Relaxed structures from a DFT study of a Ge dangling bond (backed by two Ge and one O) near the interface of Al2O3 on Ge(001)

They can include metastable forms and reference structures, such as a clean host or a free molecule. Learned potentials proposed many of the starting structures, and made any amorphous part.

A reaction's end (Al52Ge96H5O90, net moment 1 μB), relaxed in r2SCAN:
243
Lattice="11.3521 0 0 0 11.3521 0 0.9681 0.4424 29.8057" pbc="T T T"
Ge 5.362 10.499 0.049
O 8.537 8.734 0.069
Ge 1.966 2.009 0.544
Ge 4.384 4.222 0.485
Ge 7.564 1.406 0.565
Ge 10.541 4.933 0.706
H 4.34 0.104 0.818
Ge 1.066 6.546 0.806
Ge 7.45 7.449 0.825
Ge 9.894 9.696 0.867
Ge 5.944 2.845 1.841
Ge 0.208 3.09 1.907
Ge 5.811 8.844 1.896
Ge 3.056 5.733 1.957
Ge 3.045 0.38 2.098
Ge 8.793 5.845 2.1
Ge 0.197 8.443 2.105
Ge 8.771 0.066 2.158
Ge 7.275 4.364 3.324
Ge 4.426 7.297 3.288
Ge 10.237 1.573 3.389
Ge 1.596 10.092 3.352
Ge 4.591 1.598 3.51
Ge 1.712 4.317 3.461
Ge 7.298 10.025 3.502
Ge 10.127 7.211 3.636
Ge 5.883 5.854 4.732
Ge 0.243 0.148 4.848
Ge 8.742 2.979 4.78
Ge 3.042 8.679 4.782
Ge 5.941 0.126 4.904
Ge 3.117 2.96 4.907
Ge 0.273 5.749 4.883
Ge 8.712 8.659 4.961
Ge 4.482 10.052 6.249
Ge 1.69 1.524 6.292
Ge 7.365 1.566 6.276
Ge 4.513 4.45 6.251
Ge 10.171 4.356 6.256
Ge 1.656 7.243 6.254
Ge 7.294 7.19 6.28
Ge 10.159 10.107 6.3
Ge 8.761 0.16 7.723
Ge 5.928 3.001 7.661
Ge 11.59 2.953 7.678
Ge 3.086 5.837 7.678
Ge 8.763 5.787 7.669
Ge 5.895 8.643 7.677
Ge 11.578 8.649 7.675
Ge 3.102 11.458 7.697
Ge 4.522 1.553 9.1
Ge 10.196 1.56 9.128
Ge 1.663 4.395 9.092
Ge 7.369 4.376 9.094
Ge 4.493 7.242 9.103
Ge 10.166 7.218 9.112
Ge 1.662 10.054 9.084
Ge 7.327 10.066 9.107
Ge 5.957 0.162 10.547
Ge 3.052 2.935 10.509
Ge 8.77 2.967 10.535
Ge 5.953 5.824 10.461
Ge 11.61 5.811 10.54
Ge 3.062 8.646 10.5
Ge 8.745 8.644 10.531
Ge 11.635 11.49 10.5
Ge 4.528 4.39 11.814
Ge 4.47 10.08 11.88
Ge 10.195 10.108 11.886
Ge 1.651 1.519 12.005
Ge 7.403 1.559 12.01
Ge 10.218 4.345 11.952
Ge 7.315 7.21 11.954
Ge 1.666 7.269 11.969
Ge 3.147 5.776 13.249
Ge 5.908 3.044 13.301
Ge 8.796 5.778 13.321
Ge 5.838 8.668 13.301
Ge 11.597 8.765 13.352
Ge 3.107 11.434 13.396
Ge 8.917 11.511 13.415
Ge 11.524 2.865 13.459
Ge 1.781 4.31 14.637
Ge 7.325 10.085 14.605
Ge 4.634 1.49 14.717
Ge 4.453 7.2 14.75
Ge 10.171 7.299 14.678
Ge 7.432 4.313 14.772
Ge 1.62 10.149 14.921
Ge 10.108 1.616 15.152
Ge 11.745 5.878 15.83
Ge 6.429 0.492 15.983
Ge 6.246 6.053 15.981
Ge 8.545 8.575 16.02
Ge 3.101 2.792 16.094
Ge 2.767 8.357 16.151
Ge 7.929 2.463 16.374
Ge 0.562 0.437 16.57
O 7.455 7.234 16.667
O 1.478 7.057 16.821
H 11.025 5.188 17.002
O 1.769 1.905 17.084
O 6.385 3.128 17.377
O 9.108 9.495 17.366
H 5.906 11.523 17.371
O 3.589 9.116 17.46
O 3.587 3.542 17.638
O 5.773 5.842 17.713
O 8.714 2.316 18.059
O 11.719 10.997 18.091
O 6.488 9.153 18.189
Al 5.258 4.216 18.392
Al 6.611 7.343 18.533
Al 1.854 3.14 18.569
Al 1.002 6.751 18.586
Al 4.793 9.17 18.679
O 1.701 5.083 18.808
Al 7.066 2.409 18.985
O 11.424 3.054 18.979
Al 8.363 9.365 18.978
O 5.792 1.277 19.229
O 1.289 8.317 19.194
O 10.762 6.199 19.328
O 8.151 7.569 19.38
Al 11.715 9.772 19.385
Al 9.883 2.213 19.535
O 5.074 7.671 19.567
O 6.628 3.956 19.721
O 4.38 4.759 19.828
O 10.077 9.157 19.823
O 4.471 10.388 19.92
Al 11.216 4.573 20.035
O 7.726 10.65 20.04
O 2.507 3.001 20.222
Al 6.041 11.282 20.213
Al 2.724 4.92 20.33
Al 9.798 7.43 20.318
O 8.125 1.883 20.356
O 10.282 0.689 20.553
O 9.789 3.729 20.688
O 1.378 10.689 20.697
Al 5.645 4.413 21.131
O 2.98 6.57 21.075
Al 3.117 10.467 21.088
O 1.078 4.968 21.284
Al 4.551 7.489 21.261
Al 8.565 11.657 21.348
Al 8.435 3.105 21.62
Al 11.638 0.436 21.652
O 5.674 6.112 21.694
O 11.19 7.387 21.707
O 8.8 6.968 21.811
Al 2.755 2.377 21.865
Al 1.419 6.623 21.913
O 3.477 0.64 22.02
O 3.541 8.984 22.005
O 6.292 11.508 21.988
O 4.604 3.274 22.06
O 6.269 8.499 22.097
O 0.993 1.889 22.318
O 7.285 4.199 22.34
Al 7.096 6.963 22.276
O 8.844 1.655 22.585
O 8.531 10.328 22.671
Al 10.067 7.105 23.046
Al 4.94 0.59 23.065
Al 6.794 9.853 23.095
O 11.294 10.886 23.16
O 2.61 3.24 23.487
O 1.744 6.727 23.576
Al 4.329 3.444 23.81
Al 3.886 9.057 23.761
O 7.421 6.422 23.945
O 5.153 10.365 23.872
Al 0.931 2.687 24.041
Al 9.78 10.244 23.976
Al 7.14 4.57 24.098
O 10.419 5.783 24.217
O 10.036 8.451 24.177
O 4.867 1.816 24.321
Al 8.903 1.817 24.302
O 10.332 2.887 24.429
O 4.469 7.581 24.375
O 5.334 4.757 24.528
O 7.41 2.75 24.58
O 2.627 10.019 24.637
Al 1.081 10.907 24.557
Al 0.817 5.926 24.709
O 7.192 9.094 24.813
O 1.361 1.229 25.047
O 9.06 11.552 25.019
O 0.924 4.241 25.163
Al 9.971 4.403 25.379
Al 4.936 6.331 25.433
Al 7.689 7.441 25.367
O 11.268 10.051 25.592
O 8.194 4.711 25.668
Al 10.761 8.248 25.935
Al 5.225 1.466 26.063
O 12.061 6.973 26.133
Al 6.478 9.962 26.23
O 6.628 11.724 26.202
Al 7.355 3.235 26.333
O 9.094 7.605 26.405
Al 3.288 10.147 26.361
O 3.771 0.577 26.473
O 6.38 6.864 26.463
O 2.82 3.103 26.648
Al 2.17 1.444 26.747
O 3.808 5.886 26.727
O 5.715 2.967 26.84
Al 8.44 11.674 26.79
O 8.579 2.154 26.91
Al 0.961 3.852 26.939
O 4.93 9.571 26.899
O 10.503 4.069 27.032
O 2.791 8.513 26.965
O 1.74 10.977 27.234
Al 2.176 6.839 27.269
O 7.968 9.925 27.306
Al 11.318 10.552 27.441
O 11.996 2.183 27.472
Al 3.498 4.353 27.62
O 10.058 11.746 27.584
Al 10.212 2.287 27.745
O 10.752 8.887 27.658
O 1.812 5.093 27.87
Al 9.024 8.626 27.939
Al 6.415 6.805 28.268
Al 3.915 8.612 28.431
H 5.729 10.444 28.57
O 6.217 5.175 28.869
O 8.023 7.432 28.894
O 2.629 1.376 29.012
O 2.554 7.358 28.979
Al 2.195 11.043 29.002
H 10.959 5.114 29.123
O 5.283 7.789 29.061
O 7.663 0.672 29.316
O 11.833 10.748 29.318
O 9.734 2.655 29.424
O 3.937 3.77 29.386
O 3.419 9.969 29.421

A reaction's end (Al52Ge96H5O90, net moment 1 μB), relaxed in r2SCAN:
243
Lattice="11.3521 0 0 0 11.3521 0 0.9681 0.4424 29.8057" pbc="T T T"
O 8.526 8.725 0.09
Ge 4.962 10.442 0.388
Ge 4.385 4.23 0.498
Ge 2.058 1.958 0.572
Ge 7.451 1.36 0.664
Ge 10.612 4.874 0.745
Ge 1.087 6.552 0.813
Ge 7.47 7.418 0.836
Ge 9.881 9.687 0.883
Ge 3.357 0.285 1.915
Ge 5.958 2.894 1.902
Ge 0.302 3.037 1.952
Ge 3.074 5.734 1.977
Ge 5.829 8.733 2.016
Ge 8.856 5.833 2.108
Ge 0.234 8.46 2.1
Ge 8.776 0.054 2.187
Ge 1.749 10.114 3.242
Ge 10.281 1.544 3.399
Ge 7.336 4.375 3.357
Ge 4.467 7.215 3.375
Ge 4.63 1.581 3.515
Ge 1.758 4.307 3.491
Ge 7.339 9.989 3.542
Ge 10.184 7.211 3.639
Ge 0.354 0.122 4.794
Ge 8.796 2.96 4.79
Ge 5.939 5.812 4.796
Ge 3.083 8.671 4.779
Ge 5.985 0.117 4.915
Ge 3.162 2.939 4.922
Ge 0.316 5.741 4.895
Ge 8.775 8.637 4.986
Ge 1.73 1.511 6.297
Ge 7.416 1.551 6.285
Ge 10.212 4.348 6.265
Ge 4.561 4.408 6.282
Ge 1.699 7.239 6.259
Ge 7.343 7.184 6.307
Ge 4.52 10.043 6.253
Ge 10.251 10.096 6.272
Ge 8.838 0.147 7.705
Ge 0.278 2.942 7.682
Ge 5.978 2.974 7.687
Ge 3.132 5.826 7.68
Ge 8.805 5.774 7.685
Ge 0.276 8.639 7.686
Ge 5.935 8.641 7.686
Ge 3.141 11.446 7.702
Ge 4.561 1.535 9.111
Ge 10.238 1.553 9.135
Ge 1.702 4.386 9.092
Ge 7.408 4.366 9.108
Ge 4.535 7.234 9.107
Ge 10.206 7.21 9.118
Ge 1.703 10.047 9.093
Ge 7.383 10.062 9.096
Ge 3.091 2.927 10.513
Ge 8.806 2.955 10.543
Ge 5.988 5.816 10.468
Ge 11.649 5.803 10.542
Ge 3.099 8.635 10.504
Ge 8.782 8.637 10.533
Ge 6.007 11.502 10.546
Ge 11.674 11.482 10.506
Ge 4.56 4.385 11.819
Ge 4.51 10.071 11.877
Ge 10.226 10.104 11.886
Ge 1.686 1.514 12.007
Ge 7.435 1.553 12.018
Ge 10.252 4.339 11.953
Ge 7.347 7.205 11.957
Ge 1.697 7.263 11.972
Ge 5.933 3.035 13.306
Ge 3.174 5.771 13.252
Ge 8.827 5.774 13.324
Ge 5.869 8.662 13.304
Ge 11.622 8.759 13.351
Ge 3.141 11.427 13.394
Ge 8.95 11.506 13.417
Ge 11.553 2.858 13.459
Ge 1.803 4.308 14.636
Ge 7.353 10.085 14.604
Ge 4.652 1.487 14.725
Ge 10.193 7.299 14.684
Ge 7.448 4.321 14.771
Ge 4.47 7.203 14.752
Ge 1.638 10.151 14.915
Ge 10.124 1.622 15.149
Ge 11.765 5.875 15.83
Ge 6.452 0.49 15.981
Ge 6.26 6.057 15.982
Ge 8.56 8.573 16.025
Ge 3.11 2.789 16.097
Ge 2.774 8.359 16.149
Ge 7.93 2.474 16.368
Ge 0.567 0.438 16.563
O 7.467 7.236 16.67
O 1.492 7.058 16.824
H 11.041 5.183 16.998
O 1.77 1.907 17.083
O 6.373 3.136 17.369
O 9.106 9.498 17.375
H 5.945 11.522 17.375
O 3.582 9.129 17.459
O 3.581 3.549 17.639
O 5.772 5.849 17.711
O 8.703 2.325 18.052
O 11.71 10.999 18.082
O 6.477 9.155 18.187
Al 5.245 4.224 18.387
Al 6.599 7.348 18.536
Al 1.841 3.144 18.564
Al 0.993 6.759 18.587
Al 4.784 9.178 18.68
O 1.684 5.087 18.806
Al 7.046 2.412 18.973
O 11.411 3.057 18.972
Al 8.348 9.37 18.981
O 5.772 1.279 19.218
O 1.274 8.327 19.19
O 10.751 6.208 19.327
O 8.138 7.575 19.385
Al 11.698 9.78 19.38
Al 9.867 2.219 19.526
O 5.058 7.679 19.566
O 6.607 3.956 19.72
O 4.364 4.777 19.818
O 10.062 9.163 19.831
O 4.454 10.393 19.921
Al 11.202 4.578 20.026
O 7.704 10.655 20.038
O 2.491 3.007 20.217
Al 6.02 11.293 20.214
O 8.104 1.887 20.342
Al 2.709 4.923 20.328
Al 9.785 7.435 20.322
O 10.262 0.693 20.542
O 9.768 3.738 20.673
O 1.357 10.699 20.692
Al 5.623 4.429 21.125
O 2.956 6.574 21.076
Al 3.094 10.476 21.084
O 1.06 4.964 21.282
Al 4.525 7.498 21.256
Al 8.545 11.663 21.34
Al 11.616 0.444 21.645
Al 8.407 3.119 21.6
O 5.653 6.127 21.691
O 11.171 7.382 21.717
O 8.777 6.975 21.811
Al 2.721 2.392 21.867
Al 1.399 6.613 21.924
O 3.446 0.654 22.011
O 3.51 8.99 22.001
O 6.263 11.524 21.988
O 4.562 3.305 22.052
O 6.242 8.515 22.104
O 0.962 1.9 22.316
O 7.26 4.214 22.327
Al 7.073 6.982 22.273
O 8.827 1.669 22.565
O 8.497 10.337 22.669
Al 4.905 0.603 23.056
Al 10.039 7.106 23.05
Al 6.757 9.869 23.108
O 11.267 10.889 23.149
O 2.573 3.255 23.495
O 1.732 6.704 23.585
Al 4.297 3.468 23.801
Al 3.849 9.067 23.758
O 7.395 6.444 23.944
O 5.107 10.379 23.865
Al 0.892 2.701 24.043
Al 9.755 10.248 23.961
Al 7.114 4.59 24.086
O 10.393 5.793 24.226
O 10.001 8.458 24.174
O 4.835 1.837 24.301
Al 8.876 1.834 24.277
O 10.301 2.899 24.424
O 4.438 7.605 24.397
O 5.304 4.781 24.512
O 7.387 2.764 24.555
O 2.585 10.024 24.635
Al 1.042 10.913 24.553
Al 12.141 5.933 24.725
O 7.136 9.119 24.836
O 1.311 1.237 25.042
O 9.034 11.566 24.991
O 0.872 4.247 25.191
Al 9.946 4.409 25.388
Al 4.899 6.338 25.44
Al 7.642 7.465 25.37
O 11.225 10.064 25.588
O 8.166 4.719 25.658
Al 10.717 8.257 25.938
Al 5.181 1.481 26.042
O 12.027 6.993 26.139
O 6.584 11.735 26.172
Al 7.323 3.245 26.307
Al 6.425 9.978 26.273
O 3.711 0.601 26.435
O 9.045 7.633 26.407
Al 3.246 10.166 26.359
O 6.342 6.874 26.471
Al 2.105 1.451 26.737
O 2.755 3.107 26.687
O 3.766 5.888 26.729
Al 8.403 11.668 26.728
O 5.673 3.005 26.778
O 8.513 2.139 26.908
Al 0.902 3.854 26.971
O 2.769 8.526 26.962
O 4.885 9.631 26.97
O 10.44 4.064 27.055
O 1.696 10.987 27.232
Al 2.147 6.86 27.279
O 7.916 9.954 27.326
Al 11.27 10.56 27.442
O 11.922 2.172 27.471
Al 3.442 4.369 27.639
O 9.988 11.732 27.584
O 10.709 8.897 27.657
Al 10.134 2.27 27.764
O 1.762 5.114 27.88
Al 8.981 8.653 27.951
Al 6.402 6.811 28.28
Al 3.928 8.65 28.407
H 4.824 1.12 28.593
H 5.388 1.609 28.571
O 6.221 5.182 28.886
O 8.011 7.434 28.903
O 2.557 7.376 28.982
Al 2.139 11.051 29.001
O 2.521 1.387 29.051
O 5.272 7.805 29.062
H 10.983 5.021 29.189
O 11.788 10.736 29.31
O 9.575 2.566 29.426
O 3.93 3.785 29.39
O 3.398 10.002 29.407
O 7.337 0.58 29.707

A reaction's end (Al52Ge96H5O90, net moment 1 μB), relaxed in r2SCAN:
243
Lattice="11.3521 0 0 0 11.3521 0 0.9681 0.4424 29.8057" pbc="T T T"
O 8.558 8.748 0.094
Ge 2.038 2.277 0.408
Ge 4.438 4.269 0.42
Ge 5.016 10.492 0.454
Ge 7.467 1.399 0.7
Ge 10.583 4.851 0.743
Ge 1.082 6.507 0.789
Ge 7.488 7.44 0.827
Ge 9.92 9.71 0.883
H 3.296 2.071 1.293
Ge 5.932 2.881 1.907
Ge 3.098 5.721 1.939
Ge 0.275 3.037 1.961
Ge 5.858 8.754 2.026
Ge 3.316 11.329 2.043
Ge 8.827 5.8 2.098
Ge 0.23 8.404 2.085
Ge 8.777 0.036 2.193
Ge 10.301 1.49 3.401
Ge 7.327 4.331 3.364
Ge 4.487 7.198 3.363
Ge 1.743 9.924 3.354
Ge 4.617 1.468 3.486
Ge 1.791 4.283 3.468
Ge 10.178 7.163 3.626
Ge 7.362 9.968 3.569
Ge 8.812 2.918 4.788
Ge 5.95 5.784 4.795
Ge 0.375 11.416 4.806
Ge 5.999 0.081 4.939
Ge 3.177 2.873 4.888
Ge 0.326 5.7 4.885
Ge 3.103 8.547 4.866
Ge 8.786 8.593 4.989
Ge 1.745 1.473 6.294
Ge 7.435 1.514 6.297
Ge 10.223 4.308 6.26
Ge 4.567 4.355 6.259
Ge 1.704 7.144 6.313
Ge 7.349 7.149 6.315
Ge 4.532 9.996 6.268
Ge 10.261 10.048 6.279
Ge 0.287 2.901 7.68
Ge 5.989 2.942 7.682
Ge 3.145 5.738 7.704
Ge 8.817 5.737 7.684
Ge 0.287 8.594 7.697
Ge 5.947 8.602 7.701
Ge 3.153 11.41 7.707
Ge 8.852 11.454 7.713
Ge 4.573 1.503 9.111
Ge 10.249 1.516 9.138
Ge 1.709 4.327 9.114
Ge 7.416 4.334 9.107
Ge 4.54 7.186 9.107
Ge 10.212 7.173 9.124
Ge 1.712 10.013 9.096
Ge 7.393 10.025 9.107
Ge 3.101 2.88 10.527
Ge 8.814 2.923 10.54
Ge 6 5.783 10.473
Ge 11.658 5.767 10.545
Ge 3.109 8.598 10.502
Ge 8.792 8.602 10.54
Ge 11.686 11.45 10.512
Ge 6.018 11.473 10.548
Ge 4.566 4.354 11.82
Ge 4.516 10.042 11.874
Ge 10.234 10.075 11.888
Ge 1.696 1.478 12.02
Ge 7.443 1.527 12.019
Ge 10.257 4.309 11.954
Ge 1.704 7.235 11.972
Ge 7.354 7.177 11.963
Ge 5.939 3.01 13.309
Ge 3.184 5.747 13.25
Ge 8.836 5.748 13.324
Ge 5.877 8.641 13.304
Ge 11.631 8.734 13.352
Ge 3.151 11.395 13.4
Ge 8.959 11.482 13.416
Ge 11.562 2.834 13.459
Ge 1.808 4.291 14.634
Ge 7.358 10.07 14.603
Ge 4.656 1.466 14.731
Ge 4.473 7.187 14.749
Ge 10.198 7.278 14.683
Ge 7.448 4.309 14.77
Ge 1.639 10.134 14.917
Ge 10.125 1.608 15.144
Ge 11.77 5.857 15.83
Ge 6.462 0.479 15.983
Ge 6.263 6.049 15.982
Ge 8.567 8.559 16.021
Ge 3.113 2.778 16.096
Ge 2.777 8.347 16.145
Ge 7.934 2.47 16.361
Ge 0.569 0.436 16.558
O 7.473 7.225 16.67
O 1.491 7.051 16.819
H 11.05 5.164 16.999
O 1.771 1.904 17.083
O 6.373 3.149 17.363
O 9.112 9.49 17.367
H 5.959 11.506 17.377
O 3.586 9.119 17.452
O 3.578 3.553 17.635
O 5.767 5.855 17.709
O 8.705 2.338 18.043
O 11.704 11.006 18.079
O 6.479 9.154 18.174
Al 5.242 4.23 18.383
Al 6.599 7.349 18.533
Al 1.842 3.154 18.559
Al 0.991 6.768 18.581
Al 4.787 9.182 18.672
O 1.683 5.098 18.804
Al 7.047 2.431 18.964
O 11.412 3.069 18.967
Al 8.345 9.377 18.97
O 5.766 1.306 19.211
O 1.271 8.337 19.181
O 10.75 6.22 19.322
O 8.138 7.582 19.381
Al 11.694 9.788 19.375
Al 9.867 2.233 19.519
O 5.062 7.689 19.568
O 6.611 3.974 19.719
O 4.364 4.789 19.814
O 10.058 9.176 19.827
O 4.455 10.41 19.901
Al 11.203 4.59 20.021
O 7.7 10.672 20.017
O 2.491 3.022 20.212
Al 6.018 11.312 20.195
O 8.105 1.905 20.329
Al 2.709 4.939 20.323
Al 9.783 7.448 20.316
O 10.257 0.709 20.537
O 9.768 3.752 20.667
O 1.356 10.715 20.681
Al 5.623 4.446 21.122
O 2.958 6.591 21.072
Al 3.096 10.5 21.065
Al 8.532 0.331 21.325
O 1.06 4.98 21.277
Al 4.527 7.518 21.26
Al 11.615 0.458 21.633
Al 8.402 3.138 21.589
O 5.654 6.143 21.691
O 11.172 7.402 21.71
O 8.776 6.999 21.808
Al 2.725 2.409 21.858
Al 1.399 6.632 21.915
O 3.453 0.676 21.997
O 4.562 3.321 22.047
O 3.509 9.02 21.987
O 6.272 11.55 21.966
O 6.245 8.535 22.092
O 0.964 1.912 22.305
O 7.262 4.229 22.332
Al 7.072 7 22.271
O 8.807 1.684 22.555
O 8.494 10.356 22.652
Al 4.918 0.637 23.038
Al 10.038 7.136 23.044
Al 6.758 9.889 23.097
O 11.268 10.908 23.142
O 2.57 3.273 23.484
O 1.734 6.719 23.576
Al 3.853 9.114 23.741
Al 4.294 3.491 23.797
O 5.117 10.415 23.846
O 7.395 6.465 23.945
Al 9.747 10.275 23.939
Al 0.885 2.719 24.02
Al 7.119 4.604 24.093
O 10.378 5.815 24.21
O 10.005 8.493 24.168
Al 8.867 1.85 24.264
O 4.842 1.863 24.291
O 4.458 7.644 24.336
O 10.294 2.908 24.398
O 5.307 4.803 24.505
Al 1.046 10.937 24.542
O 7.387 2.781 24.573
O 2.597 10.062 24.633
Al 12.124 5.957 24.706
O 7.145 9.147 24.827
O 1.302 1.263 25.039
O 9.042 11.586 24.982
O 0.838 4.266 25.16
Al 9.952 4.414 25.368
Al 4.918 6.391 25.389
Al 7.661 7.496 25.363
O 11.258 10.091 25.6
O 8.175 4.737 25.66
Al 10.726 8.309 25.934
Al 5.201 1.506 26.033
O 12.008 7.03 26.107
O 6.595 0.403 26.162
Al 7.331 3.266 26.332
Al 6.431 10.001 26.267
O 3.739 0.626 26.429
O 6.35 6.91 26.45
O 9.058 7.681 26.408
Al 3.256 10.194 26.366
O 2.756 3.14 26.6
O 3.741 5.964 26.633
Al 2.135 1.478 26.704
Al 8.417 11.695 26.723
O 5.678 3.014 26.798
O 8.519 2.156 26.932
Al 0.899 3.858 26.936
O 10.444 4.038 27.034
O 2.738 8.566 26.96
O 4.885 9.628 26.95
Al 2.117 6.896 27.232
O 7.929 9.993 27.323
O 1.733 11.045 27.264
O 11.984 2.196 27.538
Al 3.43 4.447 27.497
Al 11.313 10.598 27.457
O 10.018 11.76 27.564
O 10.733 8.939 27.666
Al 10.157 2.277 27.781
O 1.744 5.148 27.784
Al 9.001 8.704 27.951
Al 6.419 6.847 28.258
Al 3.862 8.628 28.429
O 6.389 5.218 28.889
O 8.004 7.511 28.892
H 5.592 10.437 28.896
O 2.515 7.348 28.953
O 5.215 7.755 29.035
Al 2.188 11.13 29.043
O 2.782 1.415 29.089
O 3.935 4.016 29.195
H 10.997 4.971 29.176
O 11.813 10.839 29.335
O 9.608 2.563 29.449
O 3.302 9.937 29.456
O 7.285 0.709 29.72
